Relaxed structures: P21/c Pt5Se4(001) on Fm-3m Pd(110)

1 cell of Pt5Se4(001) on 3 of Pd(110), with [010] along [1-1-2]; the film is strained by +2.9% and +2.2% in the plane and −2.7% along its normal. The learned potential PET-MAD placed the film on the substrate, for up to three pairs of terminations. DFT then relaxed up to 6 Å on each side of the interface, with the rest of the substrate held and the rest of the film rigid, and the same atoms of each slab alone.

The interface (27 Pd, 15 Pt and 12 Se atoms), relaxed in r2SCAN+rVV10:
54
Lattice="2.7557 3.8972 0 -5.5115 3.8972 0 0 0 40.32" pbc="T T F"
Pd -5.504 3.897 7.091
Pd -2.748 3.897 7.091
Pd 0.008 3.897 7.091
Pd -1.371 1.949 8.36
Pd -4.127 5.847 8.36
Pd -1.371 5.847 8.36
Pd -5.505 3.899 9.772
Pd -2.749 3.899 9.772
Pd 0.006 3.899 9.772
Pd -1.377 1.95 11.145
Pd 1.379 1.949 11.145
Pd -1.377 5.847 11.145
Pd 0 0 12.492
Pd -2.756 3.897 12.492
Pd 0 3.897 12.492
Pd -1.378 1.961 13.883
Pd -4.132 5.842 13.86
Pd -1.377 5.834 13.883
Pd -2.756 7.788 15.2
Pd -2.766 3.88 15.263
Pd 0.015 3.912 15.251
Pd -1.35 1.993 16.619
Pd -4.122 5.832 16.569
Pd -1.397 5.81 16.634
Pd -5.489 3.881 17.905
Pd 0.002 4.026 18.097
Pd -2.749 3.768 18.154
Se -1.104 1.85 19.221
Pt 1.371 1.973 19.326
Se -1.691 5.962 19.539
Pt 1.317 3.948 21.047
Pt -1.473 3.96 21.004
Pt -4.196 3.941 21.124
Se -1.763 1.997 22.508
Se -3.906 5.91 22.552
Pt -1.45 5.85 22.889
Pt -0.054 1.927 24.5
Se -0.87 4.245 24.801
Se -4.725 3.527 24.879
Pt 1.789 2.625 26.346
Pt 0.87 5.194 26.329
Pt -2.809 3.952 26.366
Se 0.035 1.726 27.811
Se -1.067 4.902 27.899
Pt -4.643 3.322 28.195
Pt -0.517 3.326 29.828
Se -2.965 3.296 30.145
Se 1.942 3.275 30.146
Pt -0.537 1.406 31.617
Pt -3.336 5.183 31.656
Pt -0.515 5.257 31.688
Se -0.258 3.298 33.178
Se -3.648 3.306 33.298
Pt 2.191 3.293 33.279

The strained slab of P21/c Pt5Se4(001) alone (15 Pt and 12 Se atoms), relaxed in r2SCAN+rVV10:
27
Lattice="2.7557 3.8972 0 -5.5115 3.8972 0 0 0 28" pbc="T T F"
Se -1.046 1.927 7.041
Pt 1.371 1.968 7.027
Se -1.711 5.866 7.175
Pt -4.182 3.867 8.726
Pt -1.433 3.888 8.651
Pt 1.377 3.941 8.685
Se -1.738 1.945 10.175
Se -3.887 5.852 10.199
Pt -1.427 5.81 10.512
Pt -0.062 1.924 12.154
Se -4.734 3.524 12.532
Se -0.879 4.242 12.454
Pt 1.78 2.622 13.999
Pt -2.817 3.949 14.02
Pt 0.862 5.191 13.982
Se 0.026 1.723 15.465
Se -1.075 4.899 15.552
Pt -4.652 3.32 15.849
Pt -0.525 3.323 17.481
Se -2.973 3.293 17.798
Se 1.934 3.272 17.8
Pt -0.546 1.403 19.27
Pt -3.345 5.18 19.31
Pt -0.524 5.254 19.341
Se -0.266 3.295 20.832
Pt 2.182 3.29 20.933
Se -3.656 3.303 20.951
